Relaxed surfaces of CuVO3 (C2/c)

Miller indices refer to the conventional cell with roughly a = 10.1 Å, b = 8.7 Å, c = 5.8 Å, beta = 110.0°. A slab's termination, or an adsorbate's site, needn't be the most stable one. Unless it was free, the lattice is the bulk crystal's, which may come from another functional.

A (110) slab (8 Cu, 24 O and 8 V atoms), relaxed in r2SCAN+U with the first 14 atoms held:
40
Lattice="5.9541 0 0 1.6738 6.4242 0 0 0 27.1799" pbc="T T F"
O 0.966 3.644 11.571
Cu 1.489 1.589 11.742
O 2.357 6.165 12.155
V 5.285 3.779 12.358
Cu 4.466 0.434 13.085
O 5.045 2.343 13.112
O 5.334 4.966 13.548
O 2.294 1.458 13.632
O 2.583 4.081 14.068
Cu 3.162 5.99 14.095
V 2.343 2.645 14.822
O 5.271 0.26 15.025
Cu 6.139 4.835 15.438
O 6.662 2.78 15.609
O 0.349 0.494 7.309
O 0.88 3.203 7.465
Cu 7.269 5.093 7.752
V 0.517 1.803 8.286
O 5.259 5.851 8.677
O 4.799 2.042 9.047
Cu 4.809 4.046 9.138
O 1.855 1.548 9.519
V 3.515 0.833 9.589
O 2.103 5.267 9.627
O 3.782 0.434 11.159
O 3.965 4.032 11.156
V 2.322 4.796 11.169
V 5.306 1.628 16.011
O 3.663 2.393 16.024
O 3.846 5.991 16.021
O 5.525 1.157 17.553
V 4.113 5.591 17.591
O 5.773 4.876 17.661
Cu 2.819 2.378 18.042
O 2.829 4.382 18.133
O 2.369 0.573 18.503
V 7.111 4.621 18.894
Cu 0.359 1.331 19.428
O 6.748 3.221 19.715
O 7.279 5.93 19.871

A (021) slab (16 Cu, 48 O and 16 V atoms), relaxed in r2SCAN+U with the first 30 atoms held:
80
Lattice="7.7195 0 0 3.4287 9.3648 0 0 0 27.9261" pbc="T T F"
O 9.589 8.372 11.792
O 5.601 4.564 11.945
V 7.098 0.557 12.014
V 4.501 5.822 12.14
O 2.953 2.287 12.151
O 6.138 1.878 12.414
V 8.018 7.708 12.426
V 1.992 3.608 12.551
O 6.918 8.966 12.62
O 2.93 5.158 12.774
O 0.441 0.336 13.244
O 5.075 6.792 13.33
Cu 6.693 3.599 13.398
Cu 4.081 1.338 13.657
O 8.245 6.692 13.925
O 8.693 3.197 14.001
Cu 5.137 8.551 14.269
Cu 2.525 6.29 14.528
O 4.143 3.097 14.597
O 5.349 0.188 14.682
O 6.288 4.731 15.152
O 2.3 0.923 15.306
V 7.226 6.281 15.375
V 1.2 2.181 15.5
O 3.08 8.011 15.512
V 4.717 4.067 15.786
O 6.265 7.602 15.775
V 9.839 9.332 15.912
O 3.617 5.325 15.981
O 7.348 1.517 16.134
O 8.561 8.862 7.506
O 3.672 1.893 7.558
O 2 4.484 7.551
O 7.433 1.204 7.651
Cu 10.417 8.562 7.661
Cu 8.139 5.355 8.05
O 4.319 7.781 8.103
V 2.762 3.249 8.386
O 6.498 6.263 8.433
V 4.356 0.555 8.495
Cu 5.319 4.782 8.845
O 6.933 3.528 9.04
V 7.467 1.905 9.111
O 1.575 2.38 9.203
V 5.488 7.447 9.196
O 6.492 8.994 9.404
O 5.52 1.258 9.553
O 3.845 3.858 9.574
O 0.288 0.789 10.523
Cu 7.263 4.921 10.546
O 4.615 6.834 10.629
Cu 2.484 0.687 11.019
Cu 4.797 2.649 10.99
O 7.461 6.738 11.213
O 8.646 3.829 11.353
O 8.292 6.06 16.573
O 1.757 3.151 16.713
Cu 4.421 7.24 16.936
Cu 6.734 9.202 16.907
O 4.603 3.054 17.297
Cu 1.955 4.968 17.38
O 8.93 9.1 17.404
O 5.373 6.031 18.352
O 3.698 8.631 18.373
O 2.726 0.895 18.522
V 3.73 2.442 18.73
O 7.643 7.509 18.723
V 9.471 7.984 18.815
O 10.004 6.361 18.886
Cu 3.899 5.107 19.081
V 4.862 9.334 19.431
O 2.72 3.626 19.493
V 6.456 6.64 19.54
O 4.899 2.108 19.823
Cu 8.798 4.534 19.876
Cu 6.52 1.327 20.265
O 9.504 8.685 20.275
O 0.658 1.027 20.42
O 7.218 5.405 20.375
O 5.546 7.995 20.368
